Relaxed point defects in MgHg4Te5 (I-4)

Each is one defect in a periodic cell, named by the atoms that it adds and removes. Nearby atoms may have rearranged, and its site needn't be the most stable one. Unless it was free, the lattice is the bulk crystal's, which may come from another functional.

Hg in place of one Te atom (Hg21Mg5Te24, charge -1, atomic moments summing to 0.6 μB), relaxed in r2SCAN:
50
Lattice="0 10.3556 0 -10.3556 0 0 -5.1778 5.1778 16.3786" pbc="T T T"
Hg -8.047 6.144 0.001
Hg -4.137 8.196 0.061
Hg -2.11 4.058 0.151
Te -4.31 3.056 1.56
Te -10.315 5.253 1.627
Te -2.021 9.376 1.605
Te -6.195 7.313 1.766
Hg -8.502 9.44 2.017
Hg -7.154 1.806 2.638
Mg -5.116 5.16 3.199
Hg -3.165 1.133 3.269
Hg -11.391 7.342 3.368
Hg -9.375 3.558 3.614
Te -5.3 10.283 4.707
Te -9.207 8.398 4.843
Te -11.344 2.05 4.93
Te -3.132 6.206 4.898
Te -7.086 4.305 5.083
Hg -4.155 8.407 6.46
Mg -10.298 10.326 6.519
Hg -6.075 12.289 6.482
Hg -12.427 4.16 6.562
Hg -8.284 6.415 6.622
Te -12.371 9.329 8.132
Te -8.264 11.387 8.139
Te -4.141 3.119 8.236
Te -10.335 5.203 8.198
Te -6.124 7.273 8.248
Hg -7.305 9.314 9.829
Hg -13.423 11.366 9.822
Hg -9.284 13.455 9.817
Mg -5.184 5.166 9.851
Hg -11.447 7.24 9.862
Te -5.176 10.324 11.431
Te -7.233 4.159 11.486
Te -13.494 6.15 11.49
Te -9.338 8.266 11.519
Te -11.308 12.299 11.48
Hg -14.481 8.326 13.131
Hg -6.244 12.369 13.099
Hg -12.307 14.414 13.081
Hg -8.263 6.218 13.224
Mg -10.362 10.264 13.194
Te -14.455 13.325 14.674
Te -10.369 5.144 14.823
Te -12.367 9.139 14.813
Te -8.28 11.3 14.76
Te -6.119 7.174 14.861
Hg -12.721 6.385 16.156
Mg -15.411 15.361 16.332

Hg in place of one Te atom (Hg21Mg5Te24, charge -3, atomic moments summing to 0.6 μB), loosely relaxed in r2SCAN:
50
Lattice="0 10.3556 0 -10.3556 0 0 -5.1778 5.1778 16.3786" pbc="T T T"
Hg -1.745 3.608 0.06
Hg -3.972 8.164 0.091
Hg -8.464 5.707 0.624
Te -8.362 0.86 1.575
Te -4.346 3.212 1.599
Hg -0.868 5.477 1.709
Te -6.146 7.234 1.683
Te -2.092 9.578 1.673
Hg -9.037 3.588 2.438
Hg -3.127 1.344 3.31
Hg -11.01 7.573 3.279
Hg -7.113 9.33 3.295
Mg -5.12 5.265 3.37
Te -11.193 2.262 4.713
Te -7.26 4.214 4.855
Te -3.042 6.325 4.905
Te -5.115 10.441 4.976
Te -9.172 8.52 5.158
Hg -2.099 4.119 6.407
Hg -6.272 2.175 6.522
Mg -10.457 10.598 6.494
Hg -8.253 6.196 6.581
Hg -4.212 8.236 6.567
Te -12.421 9.404 8.126
Te -4.148 3.163 8.2
Te -10.381 5.167 8.177
Te -8.344 11.407 8.161
Te -6.218 7.226 8.323
Hg -11.428 7.271 9.763
Hg -3.151 11.401 9.833
Hg -9.363 13.45 9.842
Mg -5.174 5.148 9.868
Hg -7.308 9.351 9.872
Te -7.215 4.054 11.439
Te -13.438 6.092 11.439
Te -9.399 8.311 11.499
Te -5.215 10.375 11.495
Te -11.423 12.4 11.515
Hg -8.446 6.101 13.015
Hg -14.44 8.239 13.019
Mg -10.406 10.362 13.14
Hg -6.288 12.406 13.295
Hg -12.595 14.374 13.307
Te -6.147 6.907 14.518
Te -12.439 9.282 14.692
Te -10.361 5.039 14.775
Te -8.34 11.2 14.781
Te -14.499 13.119 14.992
Hg -11.49 7.153 16.34
Mg -5.175 15.342 16.32

One interstitial Mg atom (Hg40Mg11Te50, charge +2), relaxed in r2SCAN:
101
Lattice="-10.3556 -10.3556 -6.5514 -15.5334 5.1778 -3.2757 10.3556 0 -13.1028" pbc="T T T"
Te -13.434 -4.2 -21.342
Hg -6.163 -8.255 -19.658
Hg -8.258 -4.147 -19.699
Mg 0.003 -10.352 -19.65
Hg -12.433 -6.256 -19.63
Te -12.395 -1.02 -18.069
Te -8.316 1.021 -18.059
Te -4.141 -7.209 -17.987
Te -10.34 -5.173 -18.045
Te -6.201 -3.149 -18.006
Hg 0.747 -7.416 -16.618
Hg -3.102 -9.297 -16.39
Hg -9.362 -7.257 -16.405
Mg -15.524 -5.195 -16.371
Mg -5.177 -5.173 -16.375
Hg -11.425 -3.202 -16.369
Hg -7.155 -1.064 -16.385
Mg -10.357 -0.002 -16.376
Hg -3.066 0.995 -16.364
Hg -1.047 -3.095 -16.342
Te -17.574 -6.196 -14.758
Te -7.228 -6.241 -14.799
Te -3.137 -4.164 -14.765
Te -1.043 -8.312 -14.671
Te -13.502 -4.161 -14.745
Te -9.339 -2.046 -14.688
Te 1.032 -2.033 -14.73
Te -5.176 0.029 -14.727
Te -1.005 2.043 -14.716
Te -7.209 4.164 -14.741
Hg -6.206 -8.298 -13.088
Hg -12.445 -6.251 -13.135
Hg -2.103 -6.187 -13.08
Hg -18.632 -4.145 -13.106
Hg 1.98 -4.12 -13.109
Hg -14.501 -2.085 -13.072
Hg -4.12 -2.067 -13.138
Hg 6.244 -1.963 -13.096
Mg -0.008 -0.01 -13.105
Hg -6.222 2.086 -13.067
Mg -10.359 -0.005 -13.011
Hg -8.133 -4.438 -12.867
Te -8.322 -9.348 -11.499
Te -20.702 -5.179 -11.464
Te -12.417 -1.039 -11.467
Te -2.059 -1.006 -11.5
Te -8.302 1.026 -11.467
Te 2.052 1.039 -11.528
Te -14.506 -7.226 -11.436
Te -4.165 -7.23 -11.435
Te -10.416 -5.171 -11.45
Te -0.007 -5.196 -11.448
Te -16.556 -3.143 -11.44
Te -6.165 -3.083 -11.425
Te 4.162 -3.138 -11.412
Te -4.158 3.124 -11.431
Hg -9.345 -7.268 -9.857
Hg -21.724 -3.068 -9.876
Hg -1.055 -3.081 -9.871
Hg -17.641 -1.047 -9.87
Mg -15.531 -5.182 -9.828
Mg -5.17 -5.167 -9.834
Hg -11.394 -3.073 -9.772
Hg -7.279 -1.014 -9.793
Hg -13.434 0.992 -9.781
Hg -3.11 1.033 -9.82
Hg -9.31 3.061 -9.769
Hg 2.944 -0.754 -9.584
Te -7.237 -6.206 -8.256
Te -17.577 -6.214 -8.223
Te -13.497 -4.159 -8.209
Te -3.119 -4.157 -8.231
Te -19.686 -2.062 -8.185
Te -15.553 -0.05 -8.193
Te -5.185 0.012 -8.188
Te 5.223 -0.016 -8.161
Te -1.016 2.029 -8.176
Te -11.363 -8.302 -8.147
Te -9.332 -2.052 -8.143
Te 0.982 -2.104 -8.13
Te -11.387 2.05 -8.138
Hg -16.283 2.24 -6.781
Hg -12.421 -6.192 -6.559
Hg -8.229 -4.161 -6.587
Hg -4.163 -2.093 -6.602
Hg -14.471 -2.089 -6.522
Mg -10.35 0.003 -6.544
Mg -0.021 -0.015 -6.546
Hg -6.204 2.091 -6.541
Hg -12.425 4.17 -6.541
Te -10.346 -5.13 -4.928
Te -6.194 -3.121 -4.911
Te -12.389 -1.034 -4.931
Te -2.109 -0.982 -4.95
Te -8.306 1.028 -4.947
Te -14.483 3.124 -4.846
Mg -5.17 -5.177 -3.362
Hg -7.264 -1.033 -3.325
Hg -9.315 3.096 -3.284
Hg -3.095 1.079 -3.23
Te -5.204 0.006 -1.658

Hg in place of one Te atom (Hg41Mg10Te49, charge +2), relaxed in r2SCAN:
100
Lattice="-10.3556 -10.3556 -6.5514 -15.5334 5.1778 -3.2757 10.3556 0 -13.1028" pbc="T T T"
Te -13.459 -4.185 -21.362
Hg -6.271 -8.292 -19.656
Hg -12.445 -6.274 -19.652
Hg -8.299 -4.179 -19.658
Hg -14.318 -2.497 -19.337
Te -8.335 1.012 -18.061
Te -10.386 -5.177 -18.031
Te -6.25 -3.133 -17.973
Te -12.408 -0.986 -18.009
Te -4.189 -7.267 -17.948
Hg -0.056 -5.217 -17.947
Hg -3.139 -9.45 -16.41
Hg -9.338 -7.233 -16.383
Mg -15.564 -5.175 -16.38
Mg -5.189 -5.161 -16.394
Hg -11.376 -3.115 -16.358
Hg -7.282 -1.005 -16.374
Hg -3.117 1.084 -16.37
Hg -1.252 -2.685 -16.056
Te -17.588 -6.201 -14.76
Te -7.226 -6.197 -14.786
Te -13.504 -4.156 -14.79
Te -5.183 -0.006 -14.754
Te -7.23 4.096 -14.784
Te -1.113 -8.314 -14.707
Te -3.163 -4.19 -14.724
Te 1.084 -2.051 -14.71
Te -9.344 -2.039 -14.715
Te 5.183 0.012 -14.73
Te -1.006 2.033 -14.728
Hg -12.482 -6.239 -13.159
Hg -6.227 -8.259 -13.109
Hg -18.636 -4.15 -13.106
Hg -8.232 -4.124 -13.138
Hg -14.479 -2.114 -13.085
Hg -4.176 -2.05 -13.07
Hg 6.192 -2.1 -13.125
Mg -10.375 -0.002 -13.102
Mg 0.013 -0.006 -13.101
Mg 10.33 -0.01 -13.089
Hg -6.198 2.043 -13.078
Hg -2.048 -6.196 -13.018
Hg 2.027 -4.155 -13.011
Te -10.367 -5.172 -11.551
Te -8.304 -9.343 -11.494
Te -20.732 -5.169 -11.479
Te -12.415 -1.013 -11.481
Te -2.052 -1.013 -11.507
Te -8.33 1.03 -11.498
Te 2.032 1.019 -11.471
Te -14.513 -7.214 -11.432
Te -4.167 -7.239 -11.444
Te -0.018 -5.168 -11.389
Te -16.562 -3.132 -11.448
Te -6.208 -3.131 -11.424
Te 4.15 -3.127 -11.441
Te -4.173 3.132 -11.431
Hg -9.341 -7.216 -9.938
Hg -11.368 -3.133 -9.916
Hg -17.583 -1.012 -9.865
Hg -7.25 -0.992 -9.855
Mg -15.527 -5.155 -9.83
Mg -5.186 -5.198 -9.836
Hg -21.651 -3.094 -9.796
Hg -1.079 -3.046 -9.788
Hg 3.088 -1.043 -9.823
Hg -3.093 1.036 -9.836
Hg -13.447 1.057 -9.827
Hg -9.316 3.103 -9.814
Te -11.34 -8.327 -8.205
Te -7.242 -6.261 -8.234
Te -17.567 -6.196 -8.218
Te -3.163 -4.156 -8.212
Te -13.478 -4.093 -8.222
Te -19.644 -2.039 -8.157
Te -9.377 -2.015 -8.197
Te 1.011 -2.046 -8.156
Te -15.534 0.017 -8.198
Te -5.18 0.004 -8.198
Te 5.152 -0.009 -8.171
Te -11.372 2.042 -8.16
Te -1.02 2.037 -8.177
Hg -12.845 -6.426 -6.866
Hg -7.851 -3.919 -6.886
Hg -4.126 -2.055 -6.563
Mg -20.721 -0.031 -6.569
Mg 0 0.006 -6.552
Hg -6.181 2.087 -6.567
Hg -12.447 4.125 -6.564
Hg -14.616 -2.068 -6.531
Mg -10.347 0.018 -6.53
Hg -16.588 2.068 -6.545
Te -12.451 -0.997 -4.983
Te -8.316 1.08 -4.958
Te -2.047 -1.025 -4.938
Te -14.535 3.142 -4.896
Te -6.183 -3.09 -4.834
Hg -7.247 -0.908 -3.307
Hg -3.12 1.02 -3.312
Hg -9.323 3.151 -3.269

One Mg vacancy (Hg40Mg9Te50, charge -2), relaxed in r2SCAN:
99
Lattice="-10.3556 -10.3556 -6.5514 -15.5334 5.1778 -3.2757 10.3556 0 -13.1028" pbc="T T T"
Te -13.707 -4.274 -21.511
Hg -12.476 -6.064 -19.778
Hg -8.271 -4.152 -19.652
Hg -6.151 -8.281 -19.647
Mg -10.335 0.012 -19.632
Te -12.416 -1.037 -18.066
Te -4.107 -7.237 -17.99
Te -10.382 -5.181 -18.038
Te -6.192 -3.131 -17.983
Te -8.307 1.062 -18.031
Hg -3.038 -9.473 -16.493
Hg 1.137 -7.38 -16.509
Hg -3.155 1.146 -16.521
Hg -9.331 -7.257 -16.396
Mg -15.529 -5.182 -16.415
Mg -5.168 -5.204 -16.394
Hg -11.39 -3.094 -16.387
Hg -1.022 -3.127 -16.417
Hg -7.25 -0.988 -16.386
Te -7.002 4.26 -14.954
Te -0.993 -8.33 -14.779
Te -17.572 -6.2 -14.77
Te -7.228 -6.215 -14.768
Te -13.49 -4.165 -14.766
Te -3.125 -4.17 -14.772
Te -5.17 0.045 -14.752
Te -9.334 -2.053 -14.711
Te 1.018 -2.047 -14.724
Te 5.219 -0.015 -14.728
Te -1.067 2.05 -14.718
Hg -2.058 -6.279 -13.15
Hg -6.299 2.203 -13.214
Hg -6.256 -8.323 -13.064
Hg -12.434 -6.211 -13.085
Hg -18.664 -4.174 -13.078
Hg -8.29 -4.16 -13.097
Hg 2.095 -4.147 -13.116
Hg -14.492 -2.078 -13.104
Hg -4.156 -2.053 -13.146
Mg -10.351 -0.003 -13.097
Mg -0.008 0.017 -13.122
Hg 6.323 -2.02 -12.96
Te -20.762 -5.165 -11.457
Te 0.001 -5.182 -11.476
Te -12.403 -1.016 -11.484
Te -2.051 -1.015 -11.495
Te -8.295 1.032 -11.513
Te 2.053 1.012 -11.503
Te -4.164 3.15 -11.504
Te -8.327 -9.352 -11.431
Te -14.499 -7.244 -11.406
Te -4.153 -7.241 -11.444
Te -10.353 -5.204 -11.434
Te -16.553 -3.133 -11.437
Te -6.192 -3.137 -11.443
Te 4.174 -3.137 -11.442
Hg -3.116 1.093 -9.873
Mg -15.536 -5.182 -9.822
Mg -5.188 -5.198 -9.816
Hg -11.388 -3.103 -9.828
Hg -1.028 -3.096 -9.824
Hg -17.615 -1.035 -9.81
Hg -7.259 -1.025 -9.841
Hg 3.108 -1.043 -9.82
Hg -13.449 1.034 -9.798
Hg -9.328 3.1 -9.84
Hg -9.458 -7.309 -9.706
Hg -21.854 -3.157 -9.681
Te -7.224 -6.251 -8.217
Te -17.588 -6.216 -8.219
Te -13.478 -4.181 -8.215
Te -3.135 -4.156 -8.207
Te -19.709 -2.054 -8.155
Te -9.33 -2.059 -8.162
Te -15.542 0.015 -8.163
Te -5.168 0.001 -8.196
Te 5.202 0.012 -8.211
Te -1.025 2.042 -8.16
Te 1.022 -2.047 -8.145
Te -11.377 2.061 -8.144
Te -11.253 -8.543 -7.973
Hg -12.38 -6.339 -6.7
Hg -8.276 -4.205 -6.56
Hg -14.485 -2.086 -6.562
Mg -10.351 -0.005 -6.56
Hg -4.094 -2.046 -6.504
Mg -0.004 0.003 -6.51
Hg -6.203 2.08 -6.537
Hg -16.426 2.12 -6.426
Hg -12.567 4.039 -6.44
Te -10.374 -5.219 -4.938
Te -6.196 -3.137 -4.895
Te -12.407 -1.007 -4.94
Te -2.028 -1.013 -4.87
Te -8.314 1.023 -4.934
Te -14.629 3.352 -4.698
Hg -7.219 -1.021 -3.262
Hg -9.379 3.113 -3.273
Hg -2.966 1.124 -3.149

One Hg vacancy (Hg39Mg10Te50, charge -2), relaxed in r2SCAN:
99
Lattice="-10.3556 -10.3556 -6.5514 -15.5334 5.1778 -3.2757 10.3556 0 -13.1028" pbc="T T T"
Mg -15.458 -5.147 -22.87
Te -13.28 -4.089 -21.522
Hg -12.569 -6.12 -19.781
Hg -6.233 -8.214 -19.692
Hg -8.357 -3.956 -19.737
Te -10.381 -5.199 -18.082
Te -12.423 -1.051 -18.112
Te -8.309 1.008 -18.061
Te -4.142 -7.234 -18.003
Te -6.213 -3.148 -18.007
Hg 1.056 -7.445 -16.536
Hg -11.38 -3.115 -16.462
Hg -3.086 -9.328 -16.368
Hg -9.32 -7.208 -16.408
Mg -15.537 -5.169 -16.362
Mg -5.179 -5.192 -16.392
Hg -1.021 -3.124 -16.417
Hg -7.247 -1.041 -16.389
Hg -3.061 1.094 -16.366
Te -7.217 -6.207 -14.758
Te -3.13 -4.168 -14.778
Te -13.472 -4.148 -14.77
Te -7.21 4.159 -14.775
Te -0.994 -8.306 -14.728
Te -17.595 -6.174 -14.745
Te -9.35 -2.053 -14.733
Te 1.018 -2.057 -14.715
Te -5.171 0.01 -14.749
Te -0.985 2.072 -14.708
Hg -12.45 -6.215 -13.102
Hg -2.099 -6.238 -13.093
Hg 2.105 -4.196 -13.15
Hg -8.292 -4.136 -13.108
Hg -14.55 -2.11 -13.078
Hg -4.151 -2.08 -13.115
Hg 6.23 -2.075 -13.126
Mg -10.359 -0.01 -13.108
Mg 0.003 0.006 -13.112
Hg -6.212 2.082 -13.095
Hg -6.229 -8.276 -13.025
Hg -18.762 -4.254 -12.969
Te -8.319 -9.365 -11.455
Te -10.349 -5.203 -11.453
Te 0.007 -5.185 -11.473
Te 4.168 -3.142 -11.456
Te -12.409 -1.029 -11.494
Te -2.047 -1.026 -11.494
Te -8.318 1.015 -11.492
Te 2.055 1.023 -11.493
Te -14.524 -7.235 -11.43
Te -4.144 -7.25 -11.401
Te -16.596 -3.124 -11.414
Te -6.199 -3.145 -11.435
Te -4.16 3.14 -11.433
Te -20.854 -4.926 -11.265
Hg -9.118 -7.157 -9.756
Mg -15.556 -5.173 -9.82
Mg -5.246 -5.214 -9.784
Hg -11.384 -3.108 -9.824
Hg -1.065 -3.127 -9.81
Hg -7.26 -1.043 -9.827
Hg 3.122 -1.037 -9.837
Hg -13.449 1.033 -9.821
Hg -3.098 1.041 -9.83
Hg -9.317 3.104 -9.819
Hg -17.747 -1.104 -9.662
Te -19.944 -2.137 -8.329
Te -11.303 -8.306 -8.181
Te -17.63 -6.152 -8.218
Te -13.482 -4.179 -8.208
Te -3.137 -4.204 -8.205
Te -9.325 -2.07 -8.15
Te 1.024 -2.052 -8.173
Te -15.547 -0.005 -8.2
Te -5.178 -0.005 -8.183
Te 5.176 0.013 -8.175
Te -1.006 2.049 -8.167
Te -7.053 -6.429 -8.061
Te -11.368 2.042 -8.147
Hg -8.193 -4.284 -6.725
Hg -14.502 -2.08 -6.561
Hg -4.157 -2.131 -6.55
Mg -20.665 -0.075 -6.614
Hg -6.239 2.078 -6.554
Hg -12.362 -6.235 -6.545
Mg -10.35 -0.017 -6.543
Mg 0.01 -0.005 -6.543
Hg -16.524 2.087 -6.524
Hg -12.244 4.187 -6.476
Te -10.294 -5.183 -4.927
Te -6.222 -3.161 -4.899
Te -12.415 -1.014 -4.934
Te -2.052 -1.035 -4.944
Te -8.33 1.037 -4.923
Te -14.479 3.16 -4.894
Hg -9.38 3.238 -3.412
Hg -7.248 -1.051 -3.297
Hg -3.042 1.044 -3.251
Te -5.177 0.017 -1.645
